Relaxed structures from a DFT study of gaseous Cu(dmap); name: (1-dimethylamino-2-propoxo)copper

They can include metastable forms and fragments. An ion may have rearranged or come apart. Learned potentials proposed many of the starting structures.

The neutral form of Cu(dmap) (5 C, 1 Cu, 12 H, 1 N and 1 O atoms, singlet), relaxed in ωB97X-D3(BJ):
20
pbc="F F F"
Cu -0.894 -0.864 1.885
O -1.081 -1.975 0.371
C -0.335 -1.341 -0.617
C -0.913 -1.638 -2.004
C -0.28 0.199 -0.434
N 0.171 0.625 0.92
C -0.14 2.038 1.149
C 1.61 0.387 1.094
H 0.721 -1.706 -0.622
H -0.319 -1.18 -2.814
H -1.949 -1.267 -2.066
H -0.936 -2.726 -2.159
H 0.37 0.668 -1.2
H -1.303 0.586 -0.565
H -1.223 2.2 1.056
H 0.378 2.689 0.418
H 0.176 2.33 2.162
H 1.914 0.683 2.109
H 1.831 -0.679 0.956
H 2.201 0.97 0.361

The cation of Cu(dmap) (5 C, 1 Cu, 12 H, 1 N and 1 O atoms, charge +1, doublet), relaxed in ωB97X-D3(BJ):
20
pbc="F F F"
Cu 1.195 0.419 1.793
O 1.212 -1.261 1.175
C 0.536 -1.379 -0.071
C -0.066 -2.774 -0.188
C -0.534 -0.286 -0.109
N 0.052 1.034 0.311
C -1.021 1.983 0.685
C 0.892 1.616 -0.766
H 1.263 -1.23 -0.891
H -0.791 -2.953 0.62
H 0.727 -3.531 -0.123
H -0.573 -2.887 -1.159
H -1.321 -0.535 0.618
H -0.994 -0.186 -1.106
H -0.577 2.939 0.997
H -1.618 1.569 1.509
H -1.682 2.164 -0.179
H 1.699 0.924 -1.037
H 0.273 1.812 -1.657
H 1.328 2.564 -0.421

The anion of Cu(dmap) (5 C, 1 Cu, 12 H, 1 N and 1 O atoms, charge -1, doublet), relaxed in ωB97X-D3(BJ):
20
pbc="F F F"
Cu -1.051 -1.028 2.117
O -0.934 -1.936 0.394
C -0.284 -1.299 -0.628
C -0.909 -1.642 -1.993
C -0.283 0.237 -0.464
N 0.183 0.665 0.851
C -0.114 2.057 1.114
C 1.582 0.362 1.083
H 0.793 -1.613 -0.702
H -0.378 -1.161 -2.836
H -1.967 -1.326 -2.007
H -0.884 -2.734 -2.137
H 0.32 0.72 -1.271
H -1.326 0.583 -0.567
H -1.197 2.229 1.013
H 0.42 2.748 0.421
H 0.17 2.308 2.148
H 1.857 0.669 2.104
H 1.749 -0.721 1.001
H 2.252 0.884 0.36
